Relaxed structures: amorphous Si66Sr24Al10 oxide

A learned potential made each cell by melting and quenching, and DFT then relaxed it at 0 K.

A cell of the glass, with its volume free (Al4O63Si24Sr9), relaxed in r2SCAN+rVV10:
100
Lattice="11.2536 0 0 0 11.2536 0 0 0 11.2536" pbc="T T T"
O 2.557 5.357 0.047
O 6.366 8.186 0.085
O 11.134 11.032 0.08
O 7.956 1.659 0.274
O 1.486 2.191 0.419
Al 0.54 8.118 0.369
O 6.341 3.698 0.466
Si 9.797 10.268 0.457
O 10.14 4.351 0.692
Sr 2.266 11.012 0.819
O 0.254 6.491 0.928
O 10.137 8.739 0.894
O 6.226 10.968 0.86
Si 7.475 0.573 1.372
O 5.596 5.99 1.464
Si 2.725 5.009 1.592
Si 6.243 7.496 1.565
O 8.793 10.865 1.606
O 3.971 3.97 1.721
Si 5.559 4.394 1.657
Si 11.015 5.245 1.795
O 1.259 8.911 1.863
O 1.247 4.324 2.01
Al 1.01 2.526 2.05
O 7.737 7.355 2.101
O 5.159 8.417 2.345
O 2.839 6.263 2.525
O 7.068 1.352 2.746
O 2.058 1.316 2.785
O 10.735 2.689 2.782
O 6.213 3.924 3.092
O 10.32 5.706 3.143
Sr 9.658 8.16 3.194
Si 1.582 9.156 3.391
O 3.143 9.656 3.51
Si 7.034 2.635 3.713
Si 4.51 8.754 3.778
O 0.521 10.317 3.859
O 8.503 3.128 4.138
Al 2.53 6.566 4.175
Si 2.689 1.617 4.253
Si 10.077 2.677 4.253
O 1.327 7.875 4.344
O 4.074 0.812 4.549
O 2.877 3.165 4.489
O 10.159 1.07 4.617
O 4.045 7.441 4.584
O 5.638 9.587 4.572
Si 0.17 0.164 5.001
O 6.21 2.316 5.079
O 1.516 1.022 5.344
O 10.747 3.549 5.412
O 2.35 5.548 5.523
O 7.973 10.484 5.497
Sr 4.818 4.853 5.614
O 9.501 8.41 5.627
Si 5.025 1.403 5.743
Sr 9.701 5.796 5.663
Si 6.456 10.002 5.888
Si 9.311 9.853 6.243
O 10.839 10.581 6.279
O 5.672 0.067 6.504
Sr 1.628 3.533 6.502
O 7.498 6.247 6.532
O 4.233 2.286 6.811
Sr 2.165 7.62 6.825
O 6.509 8.753 6.93
O 4.306 6.597 7.191
O 11.116 6.722 7.372
Si 7.122 7.348 7.597
O 8.999 10.283 7.813
O 2.633 9.548 8.296
Si 4.684 6.504 8.718
O 8.248 8.04 8.654
Sr 4.457 0.815 8.755
O 6.281 6.662 8.849
Si 0.038 6.472 8.924
Sr 0.27 10.314 8.924
O 1.638 5.988 8.976
Si 8.096 9.653 9.005
O 4.151 5.056 9.277
O 6.605 10.147 9.318
O 1.721 0.939 9.373
O 2.075 3.48 9.401
O 10.31 5.278 9.5
O 6.156 2.153 9.57
O 3.946 7.62 9.646
Si 3.142 9.02 9.724
Si 2.621 4.961 9.768
O 10.876 2.711 9.877
O 11.031 7.751 9.879
Si 1.192 2.256 10.094
O 8.37 3.722 10.078
O 8.964 9.973 10.323
Si 9.937 3.943 10.374
O 4.142 10.101 10.489
Si 7.131 2.76 10.628
O 1.861 8.932 10.703
Sr 8.686 7.017 10.948
Al 5.854 9.801 10.888

A cell of the glass, with its volume free (Al4O65Si25Sr9), relaxed in r2SCAN+rVV10:
103
Lattice="11.433 0 0 0 11.433 0 0 0 11.433" pbc="T T T"
Si 8.177 4.634 0.064
O 8.148 10.393 0.235
O 4.847 10.719 0.421
O 10.731 0.53 0.606
O 1.588 1.882 0.634
O 9.5 5.175 0.767
O 7.543 7.96 0.85
O 2.201 9.006 0.888
Si 5.925 2.937 1.063
Si 3.308 7.894 1.054
Sr 8.492 1.184 1.208
O 7.16 4.062 1.239
Si 0.158 1.609 1.39
O 10.669 2.97 1.408
O 4.557 3.753 1.447
Si 7.845 9.428 1.492
Sr 5.824 6.236 1.598
O 0.474 5.371 1.69
Si 10.57 4.549 1.819
O 4.646 8.452 1.824
O 3.013 6.602 1.947
Si 5.002 10.103 1.864
O 6.285 1.799 2.094
O 6.563 9.977 2.36
O 8.936 9.391 2.711
Al 1.756 5.74 2.763
O 0.441 1.27 2.945
O 3.385 1.81 2.939
Si 3.793 3.329 2.858
O 2.55 4.257 3.199
O 4.197 10.55 3.2
O 9.911 4.59 3.306
O 8.626 0.547 3.527
O 6.225 6.078 3.94
Si 9.189 10.52 3.863
Al 3.354 0.423 3.953
O 4.905 3.723 4.049
O 10.815 10.472 4.014
Si 0.328 0.328 4.239
O 1.233 6.362 4.305
Sr 6.769 1.932 4.508
O 1.819 11.339 4.694
Si 10.337 4.368 4.857
Si 5.406 5.098 4.892
Sr 5.011 8.193 5.004
O 0.281 3.693 5.217
O 4.334 1.049 5.307
O 8.498 10.088 5.348
O 9.218 3.266 5.437
O 11.035 1.067 5.495
O 4.185 5.882 5.564
O 10.296 5.868 5.58
Si 0.321 6.705 5.575
Sr 2.478 4.171 5.696
O 11.429 8.213 5.89
O 6.201 4.23 6.108
Si 9.909 1.976 6.183
O 3.969 10.028 6.406
O 6.332 11.341 6.36
Si 4.69 0.005 6.489
O 8.582 1.07 6.476
Si 7.921 11.012 6.623
O 6.554 7.703 6.842
O 1.222 6.091 6.866
Sr 9.086 8.121 6.915
Sr 1.491 9.71 6.996
O 1.969 2.273 7.551
O 10.573 2.351 7.619
Si 5.776 4.168 7.687
O 4.26 3.471 7.816
O 4.301 0.789 7.916
O 8.173 10.258 7.979
Si 5.861 7.259 8.207
Si 3.459 2.132 8.311
Si 0.539 2.714 8.32
O 4.284 7.692 8.316
O 6.777 3.123 8.412
O 5.835 5.611 8.378
O 10.893 9.333 8.353
Si 1.038 5.83 8.464
O 0.628 4.279 8.628
O 11.354 6.783 9.087
O 2.454 6.047 9.203
O 2.205 8.702 9.436
Si 3.223 7.454 9.512
O 6.496 8.011 9.513
Si 10.74 8.237 9.535
O 0.489 1.842 9.674
O 9.171 7.878 9.685
O 7.759 1.005 9.794
Si 7.245 2.492 9.83
O 3.101 2.027 9.882
Sr 6.192 10.559 9.919
Sr 9.885 11.137 9.864
O 1.75 11.18 10.368
O 8.46 3.385 10.501
Si 1.783 1.32 10.571
Al 7.767 7.486 10.593
O 7.369 5.805 10.8
O 5.978 2.601 10.895
O 11.279 8.971 10.861
Al 1.494 9.545 10.851
O 3.868 7.347 11.014

A cell of the glass, with its volume free (Al4O65Si25Sr9), relaxed in r2SCAN+rVV10:
103
Lattice="11.3192 0 0 0 11.3192 0 0 0 11.3192" pbc="T T T"
Si 2.149 2.269 0.145
O 5.149 6.976 0.128
O 7.018 9.464 0.098
O 4.942 10.951 0.153
O 2.633 6.383 0.257
O 5.65 4.334 0.405
O 0.064 5.967 0.372
O 0.329 8.873 0.411
O 0.6 2.28 0.453
Si 6.266 5.866 0.479
O 9.628 11.194 0.522
O 3.163 3.441 0.635
Al 9.992 9.434 0.585
O 2.828 0.857 0.674
O 3.467 8.68 1.149
Si 4.302 0.592 1.298
Si 1.425 6.063 1.311
O 5.186 1.947 1.379
Si 4.596 3.502 1.363
O 8.884 8.671 1.68
Si 7.453 9.379 1.728
Si 8.971 0.483 1.908
O 8.694 2.047 2.066
O 1.459 4.726 2.145
O 6.653 6.031 2.091
Sr 10.797 3.465 2.208
O 7.573 10.938 2.2
O 1.706 7.202 2.515
Si 3.101 8.028 2.584
O 6.366 8.584 2.637
O 4.128 11.276 2.763
O 4.665 3.98 2.879
O 1.468 10.953 2.926
O 4.288 6.96 3.007
O 10.085 11.254 2.987
Si 5.925 7.09 3.126
Sr 7.033 3.326 3.31
Si 0.179 0.376 3.618
Si 2.892 10.695 3.649
O 0.426 1.931 3.748
O 3.084 9.092 3.784
O 9.865 6.267 4.003
Sr 2.744 4.969 4.103
O 6.299 6.7 4.648
O 9.283 3.836 4.845
O 0.506 4.503 5.028
Si 10.359 5.071 5.093
O 0.131 11.097 5.145
O 2.94 11.302 5.14
O 10.794 8.492 5.201
Si 9.686 7.325 5.276
O 7.075 2.373 5.619
O 8.265 7.981 5.616
Si 11.302 9.768 6.037
Al 8.689 2.804 6.132
Si 6.761 7.446 6.071
Sr 0.681 2.183 6.223
O 3.757 5.651 6.263
O 9.433 1.246 6.36
O 10.088 6.131 6.36
O 5.78 8.672 6.434
O 1.515 9.437 6.507
O 5.266 0.623 6.697
O 5.108 3.368 6.747
Si 2.597 10.746 6.65
Si 5.998 2.006 6.787
O 7.542 10.593 6.934
O 2.466 3.486 7.199
Si 3.856 4.339 7.151
O 10.199 10.155 7.173
Al 5.745 10.286 7.218
Si 8.962 11.237 7.182
O 6.884 6.527 7.388
O 3.843 9.999 7.377
O 1.927 0.54 7.549
O 8.773 3.832 7.551
Sr 3.153 7.637 7.559
O 6.773 2.077 8.284
O 11.041 2.774 8.479
O 8.923 0.464 8.765
Si 9.771 3.655 8.831
O 4.012 4.568 8.777
Sr 6.586 4.632 8.816
Al 2.384 3.677 8.981
O 5.958 10.163 9.107
Sr 7.781 8.001 9.295
Si 7.859 1.524 9.387
O 0.386 7.279 9.417
O 0.931 9.934 9.39
O 10.066 5.101 9.537
O 1.354 4.87 9.6
Sr 3.121 10.774 9.636
O 2.386 2.158 9.847
O 3.507 8.286 9.82
Sr 11.164 0.779 9.887
O 8.722 2.818 9.89
Si 0.15 5.786 10.053
Si 0.138 8.757 10.098
O 9.798 8.992 10.138
O 7.073 0.782 10.582
Si 6.285 10.672 10.596
O 7.384 6.012 10.681
Si 3.663 7.594 11.227

A cell of the glass, with its volume free (Al4O65Si25Sr9), relaxed in r2SCAN+rVV10:
103
Lattice="11.3014 0 0 0 11.3014 0 0 0 11.3014" pbc="T T T"
Si 7.998 9.904 0.062
Si 3.573 7.759 0.192
O 2.694 4.464 0.386
O 0.502 5.888 0.397
O 5.173 7.348 0.391
O 4.303 2.453 0.489
O 3.399 9.277 0.561
O 5.722 4.657 0.719
O 7.62 6.717 0.83
O 0.112 1.492 0.897
Al 7.438 4.964 0.893
O 6.873 9.249 1.042
O 9.191 10.515 0.951
Si 1.833 5.556 1.212
Sr 4.593 11.227 1.164
Si 6.445 7.699 1.312
O 2.776 6.901 1.395
Sr 9.99 6.894 1.391
O 0.035 8.89 1.442
Si 5.069 3.448 1.6
O 2.202 0.048 1.937
Si 10.279 9.906 2.014
Si 0.858 0.82 2.142
O 6.399 2.753 2.261
O 8.17 4.647 2.469
O 1.549 5.045 2.737
O 4.037 3.729 2.78
Sr 2.295 9.059 2.773
O 10.953 11.166 2.815
O 6.25 7.503 2.912
O 1.062 2.091 3.143
O 6.623 0.273 3.212
O 9.33 9.139 3.152
Si 7.489 3.4 3.319
O 4.474 9.976 3.254
O 8.709 2.53 3.841
Al 2.816 4.403 3.773
O 10.531 6.843 3.768
Sr 10.603 4.269 3.865
Si 5.688 10.612 4.053
Sr 8.756 0.24 4.375
Si 6.723 7.903 4.406
Si 9.728 8.065 4.396
O 6.617 4.051 4.583
Si 1.47 1.944 4.705
O 6.72 9.474 4.703
O 8.228 7.413 4.821
O 3.647 5.43 4.897
O 2.777 1.025 4.997
O 1.881 3.486 5.024
O 3.154 8.038 5.176
O 0.134 1.371 5.366
O 5.726 7.116 5.417
O 5.202 0.028 5.47
Si 4.167 6.747 5.583
O 10.321 9.015 5.554
Si 4.119 1.092 5.912
O 4.722 2.608 5.882
Si 6.012 3.619 6.034
O 10.181 4.618 6.135
O 7.301 2.924 6.761
Sr 8.128 5.79 6.843
Si 2.697 8.221 6.772
O 9.081 1.002 6.909
Al 10.825 1.213 6.974
O 5.583 4.842 6.967
O 1.15 8.144 7.087
O 3.619 6.855 7.173
Sr 3.008 4.123 7.251
Al 10.867 9.003 7.276
O 3.448 9.52 7.353
O 3.636 0.845 7.451
Si 10.958 4.292 7.501
O 0.119 10.881 7.454
Si 7.941 1.806 7.729
O 0.006 2.702 7.715
O 0.965 5.143 7.841
O 9.413 8.102 7.862
O 6.724 0.823 8.137
O 7.164 9.534 8.346
Si 3.547 10.787 8.346
O 9.778 4.745 8.648
O 7.286 6.928 8.818
Si 8.128 8.278 8.842
Si 0.622 10.672 9.045
Si 6.49 10.82 9.038
O 8.511 2.48 9.08
O 0.06 9.198 9.202
O 4.88 10.675 9.276
O 2.225 10.845 9.251
O 3.897 3.773 9.445
Sr 5.2 5.871 9.451
Sr 0.853 6.875 9.474
O 11.235 0.622 9.794
Si 9.323 3.686 9.814
O 3.17 7.177 10.059
O 1.951 2.252 10.445
O 10.7 3.143 10.447
O 8.595 8.769 10.362
O 7.163 11.026 10.521
Si 0.387 1.907 10.681
Si 3.214 3.238 10.771
O 8.423 4.4 10.907

A cell of the glass, with its volume free (Al4O65Si25Sr9), relaxed in r2SCAN+rVV10:
103
Lattice="11.5991 0 0 0 11.5991 0 0 0 11.5991" pbc="T T T"
Sr 4.329 8.037 0.105
Si 4.534 0.176 0.236
O 5.433 10.378 0.186
O 9.359 6.072 0.341
Sr 9.604 3.52 0.536
O 5.43 1.416 0.663
O 7.73 11.377 1.067
Al 6.511 2.645 1.245
O 3.354 3.525 1.182
Sr 9.867 9.835 1.232
O 3.296 11.475 1.259
O 1.518 8.248 1.382
Si 9.632 6.241 1.913
O 7.969 2.179 2.15
O 11.228 6.547 2.219
Si 8.29 0.602 2.407
O 4.244 5.612 2.372
Si 4.142 3.992 2.528
O 8.82 7.62 2.454
O 9.808 0.248 2.574
O 5.663 3.46 2.56
Si 0.521 7.831 2.648
O 9.183 4.921 2.691
O 4.301 8.096 2.83
Si 3.413 11.353 2.877
O 11.164 9.04 3.06
O 4.947 10.922 3.145
O 6.531 6.678 3.236
O 6.974 9.315 3.304
Si 4.908 6.698 3.359
Si 7.631 7.862 3.5
O 2.409 10.267 3.498
O 3.15 1.163 3.587
O 7.355 0.231 3.729
Al 2.985 8.669 3.838
O 3.398 3.63 3.944
O 1.575 7.631 3.875
Si 6.292 10.642 3.964
Sr 7.782 3.93 4.285
Si 3.544 2.202 4.748
O 4.557 6.364 4.9
O 8.115 7.824 5.045
Sr 0.34 9.599 5.215
O 4.946 2.033 5.481
O 3.498 8.662 5.514
O 5.903 10.432 5.523
O 2.381 2.034 5.949
O 9.62 4.325 6.092
Si 3.861 7.218 6.104
O 7.091 5.782 6.294
O 2.53 6.408 6.543
Si 7.906 7.174 6.501
O 0.092 5.943 6.58
O 3.573 11.365 6.63
O 0.846 11.476 6.561
O 7.185 3.154 6.699
Si 2.201 0.649 6.863
Si 5.114 10.888 6.867
Si 10.21 5.449 7.036
O 9.353 6.869 7.125
Sr 9.916 2.092 7.178
Al 5.529 2.376 7.155
O 5.081 4.234 7.282
Si 6.654 4.586 7.339
Si 1.175 6.849 7.366
O 4.782 7.231 7.414
O 0.849 8.396 7.416
O 5.992 0.52 7.528
Sr 2.603 4.074 7.492
O 7.204 8.129 7.605
O 5.138 9.734 7.992
O 8.572 0.477 8.06
O 0.376 3.25 8.087
O 4.095 2.163 8.231
Si 5.697 8.236 8.299
O 2.052 0.846 8.53
O 10.232 5.115 8.647
Si 7.197 0.735 8.762
O 1.501 6.057 8.787
O 7.112 4.93 8.875
Sr 1.048 10.199 9.003
O 6.623 2.231 9.101
Si 11.044 3.791 9.275
Si 3.244 1.563 9.421
O 9.982 2.746 9.819
O 5.794 7.815 9.817
Al 6.488 3.71 10.047
Sr 8.292 7.046 10.054
O 6.987 11.405 10.067
O 2.654 2.795 10.325
O 3.862 0.411 10.365
Si 1.19 5.77 10.37
O 4.876 4.154 10.592
O 0.255 4.46 10.559
O 2.423 8.815 10.553
O 0.47 7.055 10.961
O 2.63 5.395 11.053
O 11.572 9.613 11.129
Si 3.426 3.955 11.206
O 7.897 9.171 11.32
Si 1.099 8.51 11.417
Si 7.066 10.519 11.421
O 7.275 3.553 11.575

A cell of the glass, with its volume free (Al2O62Si25Sr9), relaxed in r2SCAN+rVV10:
98
Lattice="11.2666 0 0 0 11.2666 0 0 0 11.2666" pbc="T T T"
O 7.558 6.717 0.413
Si 7.446 5.118 0.529
Sr 3.751 6.534 0.465
O 1.475 6.912 0.511
Si 10.109 3.952 0.586
O 5.739 8.46 0.789
O 8.351 9.17 0.761
Sr 1.177 9.392 0.989
O 5.824 2.112 1.228
Si 5.101 3.533 1.342
O 8.716 4.51 1.299
Si 7.237 8.05 1.296
Al 5.282 0.495 1.499
O 6.192 4.779 1.525
Sr 1.875 2.137 1.923
O 11.045 3.517 1.868
O 3.649 0.277 2.196
O 3.906 3.577 2.374
O 10.775 8.382 2.409
O 0.17 11.196 2.407
O 6.286 10.81 2.616
O 3.474 6.735 2.792
O 7.417 7.831 2.834
O 10.771 5.792 2.967
Si 11.231 4.295 3.323
O 2.717 9.3 3.256
Sr 9.04 9.647 3.37
Si 10.956 7.308 3.568
Si 3.168 10.843 3.588
Si 2.73 7.723 3.784
O 1.395 3.9 3.861
Si 0.326 0.074 3.993
Sr 7.895 5.777 4.035
O 1.941 0.493 4.145
O 1.215 7.314 4.15
Si 5.998 10.97 4.189
O 10.484 1.244 4.447
O 9.998 3.831 4.355
Sr 3.651 4.772 4.37
O 6.523 1.176 4.549
O 4.434 10.838 4.599
O 9.77 7.441 4.672
O 6.238 3.895 4.787
O 11.197 10.04 4.878
O 6.812 9.853 5.065
O 3.516 7.497 5.213
Si 9.89 2.492 5.268
Si 6.745 2.528 5.388
O 6.907 7.202 5.709
O 8.34 2.462 5.776
Si 6.409 8.632 6.112
O 2.388 9.609 6.406
Si 3.404 8.418 6.57
Al 0.609 9.851 6.553
O 0.986 0.368 6.685
O 10.671 2.602 6.689
O 5.922 2.189 6.831
O 4.938 8.927 6.755
O 3.709 3.852 6.879
Sr 9.409 7.542 7.034
O 0.506 7.926 6.979
O 1.526 5.358 7.157
Si 0.481 1.604 7.475
O 7.271 9.027 7.489
Si 5.047 3.297 7.647
O 10.353 10.001 7.66
Si 2.327 4.112 7.789
Si 1.412 6.899 7.805
O 2.965 7.436 7.823
O 1.592 2.699 7.887
O 6.016 4.495 8.009
O 8.527 5.395 8.044
O 8.376 0.47 8.627
Sr 6.032 0.295 8.718
Sr 9.09 2.95 8.732
O 10.891 1.107 8.779
Si 7.125 5.388 8.777
Si 9.847 11.074 8.769
O 6.376 6.825 8.947
Si 6.895 8.341 8.92
O 4.579 2.463 8.986
O 0.741 6.622 9.243
O 2.851 4.388 9.305
O 8.37 8.375 9.565
O 5.733 9.242 9.565
Si 3.559 3.15 10.164
O 7.293 4.618 10.245
O 9.983 10.362 10.273
Si 9.328 8.96 10.737
Si 0.269 6.618 10.809
O 2.69 2.122 10.944
O 9.831 2.782 10.863
O 10.527 7.922 10.921
Si 4.922 9.443 11.022
O 4.53 4.048 11.127
O 10.731 5.248 11.066
O 3.424 8.972 11.055
O 5.284 11.011 11.191
